Relaxed surfaces of KZnPO4 (P21)

Miller indices refer to the conventional cell with roughly a = 8.7 Å, b = 5.4 Å, c = 8.6 Å, beta = 90.9°. A slab's termination, or an adsorbate's site, needn't be the most stable one. Unless it was free, the lattice is the bulk crystal's, which may come from another functional.

A (100) slab (8 K, 32 O, 8 P and 8 Zn atoms), relaxed in r2SCAN:
56
Lattice="5.3694 0 0 0 8.6767 0 0 0 32.6441" pbc="T T F"
O 1.496 0.207 7.939
K 5.18 2.476 8.027
O 3.837 0.268 9.102
P 2.357 0.693 9.137
O 2.348 2.247 9.129
Zn 0.143 7.931 9.096
O 5.083 6.107 9.274
O 4.822 3.82 10.276
O 1.587 0.123 10.361
O 1.697 5 10.353
P 0.176 5.188 10.416
Zn 2.888 3.515 10.506
O 5.166 5.843 11.767
K 2.722 7.016 11.984
K 0.148 1.614 12.133
O 2.721 2.739 12.293
Zn 0.149 5.126 13.526
P 2.841 3.406 13.676
O 2.069 4.746 13.733
O 1.238 8.258 13.849
O 4.143 8.633 13.829
O 4.333 3.652 14.022
P 5.304 8.006 14.632
O 2.238 2.464 14.738
O 5.08 6.494 14.833
Zn 2.601 0.569 14.865
O 0.031 0.031 15.998
K 2.72 5.859 16.209
K 0.035 2.664 16.435
O 2.716 8.492 16.646
O 2.395 2.029 17.811
Zn 5.285 7.953 17.779
O 4.923 6.059 17.906
P 2.62 0.517 18.012
O 1.648 4.871 18.623
O 3.923 0.265 18.795
O 1.458 8.566 18.815
O 4.754 3.777 18.911
P 0.157 5.117 18.968
Zn 2.834 3.397 19.118
O 0.036 5.784 20.351
K 2.833 6.909 20.512
K 0.037 1.507 20.66
O 2.482 2.68 20.877
Zn 0.204 5.008 22.138
P 2.86 3.335 22.228
O 4.381 3.523 22.291
O 4.271 8.4 22.283
O 2.138 4.703 22.368
O 2.398 2.416 23.37
Zn 2.828 0.592 23.548
O 5.032 6.276 23.515
P 5.042 7.83 23.507
O 1.152 8.255 23.542
K 2.495 6.047 24.617
O 4.18 8.316 24.705

A (100) slab (8 K, 32 O, 8 P and 8 Zn atoms), relaxed in r2SCAN:
56
Lattice="5.3694 0 0 0 8.6767 0 0 0 32.9462" pbc="T T F"
K 2.525 6.078 8.195
O 3.63 8.593 8.266
O 4.982 6.003 9.338
O 2.389 1.902 9.392
P 2.844 0.453 9.492
Zn 5.139 7.963 9.473
O 1.62 8.193 9.724
O 1.607 4.837 10.317
O 4.686 3.772 10.506
P 0.092 5.092 10.503
Zn 2.79 3.32 10.631
O 3.831 0.221 10.677
O 5.232 5.867 11.826
K 2.645 6.988 12.195
K 5.333 1.647 12.277
O 2.506 2.734 12.476
Zn 0.052 5.144 13.619
P 2.721 3.429 13.83
O 1.968 4.779 13.9
O 4.023 0.01 14.014
O 1.117 8.298 13.97
O 4.233 3.668 14.084
P 5.192 8.025 14.768
O 4.95 6.51 14.915
Zn 2.463 0.604 15.019
O 2.176 2.52 14.954
O 5.344 8.675 16.154
K 2.575 5.874 16.39
K 5.26 2.649 16.556
O 2.66 8.524 16.792
Zn 5.148 7.919 17.927
O 2.266 2.013 18.032
O 4.861 6.003 17.992
P 2.508 0.498 18.178
O 1.548 4.855 18.862
O 1.339 8.513 18.932
O 3.802 0.224 18.977
O 4.653 3.744 19.046
P 0.036 5.094 19.116
Zn 2.736 3.379 19.327
O 5.19 5.789 20.47
K 2.649 6.876 20.669
K 5.33 1.535 20.751
O 2.547 2.655 21.121
Zn 0.106 5.203 22.315
O 1.146 8.302 22.27
P 2.777 3.431 22.443
O 2.001 4.751 22.44
O 4.292 3.686 22.629
O 4.305 0.329 23.222
Zn 2.454 0.56 23.474
P 0.159 8.07 23.454
O 2.297 2.52 23.608
O 5.074 6.621 23.554
O 0.945 8.607 24.68
K 5.209 2.444 24.751

A (101) slab (8 K, 32 O, 8 P and 8 Zn atoms), relaxed in r2SCAN:
56
Lattice="5.3694 0 0 0 12.2654 0 0 0 26.8027" pbc="T T F"
O 4.918 2.733 7.859
K 2.43 1.731 8.086
O 1.177 4.651 8.307
K 0.093 7.197 8.581
P 5.239 3.916 8.729
O 4.137 5.012 8.759
O 4.778 10.091 8.807
Zn 2.946 9.877 9.19
O 1.629 11.168 9.347
O 2.592 8.038 9.488
O 4.866 0.196 9.658
Zn 2.507 4.64 9.707
P 0.132 11.083 9.77
O 0.113 3.477 10.216
O 2.77 2.872 10.504
Zn 5.191 1.7 10.846
P 2.805 7.498 10.939
O 2.212 6.092 11.03
O 5.364 10.565 11.215
O 4.319 7.479 11.256
P 2.58 2.359 11.935
O 2.082 8.434 11.936
O 1.405 1.362 12.003
Zn 0.148 8.821 12.05
O 3.87 1.612 12.341
K 5.31 4.999 12.281
K 2.769 11.307 12.399
O 2.326 3.546 12.9
O 5.011 8.886 13.902
K 0.084 1.125 14.404
K 2.625 7.433 14.522
O 1.186 10.82 14.462
Zn 2.832 3.61 14.752
O 4.09 11.069 14.8
O 4.766 3.998 14.867
P 5.264 10.072 14.868
O 1.635 4.952 15.547
O 2.679 1.866 15.588
O 4.897 6.339 15.773
P 0.12 4.934 15.863
Zn 2.506 10.732 15.957
O 0.086 9.559 16.299
O 2.798 8.955 16.587
P 2.817 1.348 17.033
Zn 5.192 7.791 17.096
O 2.182 12.236 17.145
O 5.277 4.393 17.315
O 4.314 1.264 17.455
Zn 0.261 2.555 17.612
O 2.093 2.341 17.995
O 1.453 7.42 18.044
P 2.555 8.516 18.074
K 2.778 5.235 18.222
O 3.861 7.78 18.496
K 5.115 10.7 18.716
O 2.233 9.699 18.944

A (011) slab (12 K, 48 O, 12 P and 12 Zn atoms), relaxed in r2SCAN with the first 32 atoms held:
84
Lattice="8.6177 0 0 0.0516 10.2035 0 0 0 29.1196" pbc="T T F"
K 8.625 4.319 12.04
K 4.249 9.357 11.993
O 1.91 1.947 12.208
O 6.788 6.434 12.346
O 6.836 2.058 12.646
K 4.368 3.329 12.566
K 8.611 8.445 12.644
O 4.631 7.137 13.425
Zn 2.841 6.438 13.671
P 6.007 6.495 13.675
O 5.816 0.215 14
Zn 1.467 1.322 14.001
P 6.917 1.295 13.991
O 8.289 0.615 14.153
O 5.831 5.08 14.263
O 2.787 10.094 14.317
O 2.75 4.651 14.412
O 6.794 7.395 14.649
O 1.829 7.775 14.673
O 0.277 4.61 14.838
O 6.656 2.275 15.163
P 2.611 8.937 15.321
Zn 5.776 8.959 15.268
P 1.65 4.162 15.375
Zn 7.099 4.158 15.403
O 1.73 2.618 15.457
O 3.986 8.427 15.784
K 4.198 1.979 16.559
K 8.625 7.144 16.606
O 1.823 9.407 16.561
O 1.91 4.773 16.774
O 6.788 9.259 16.912
K 5.567 1.213 7.27
O 7.017 3.403 7.749
K 8.512 5.561 8.133
O 6.925 9.624 8.296
O 4.687 4.065 8.368
P 6.098 3.659 8.916
Zn 3.213 3.666 9.423
O 8.227 7.882 9.59
P 6.934 8.81 9.553
O 2.694 7.327 9.734
O 5.722 7.874 9.689
O 5.826 2.395 9.786
O 6.694 4.76 9.836
Zn 1.298 8.601 9.828
O 2.783 1.893 9.868
O 1.819 4.948 9.901
O 0.298 1.916 10.278
P 2.593 6.084 10.63
Zn 5.781 6.244 10.647
P 1.639 1.418 10.786
Zn 7.124 1.392 10.784
O 6.977 9.685 10.847
O 1.776 10.068 10.866
O 3.979 5.479 10.95
O 1.865 6.455 11.941
K 8.598 1.004 17.19
O 6.719 4.823 17.207
K 4.224 6.102 17.226
O 4.672 9.988 18.129
Zn 2.825 9.258 18.302
P 6.051 9.265 18.269
O 5.813 2.819 18.438
O 8.258 3.262 18.467
P 6.882 3.919 18.467
Zn 1.422 4.005 18.508
O 5.824 7.821 18.75
O 2.728 2.667 18.919
O 2.55 7.448 18.86
O 6.813 10.135 19.3
O 1.942 0.354 19.438
Zn 7.124 6.609 19.432
O 0.112 7.542 19.39
Zn 5.353 1.33 19.539
O 6.648 4.835 19.696
O 1.427 5.419 19.789
P 1.5 6.957 19.888
P 2.512 1.652 20.085
O 3.916 1.378 20.71
K 0.265 9.769 21.137
O 1.56 2.138 21.152
O 1.738 7.372 21.314
K 2.163 4.518 22.014
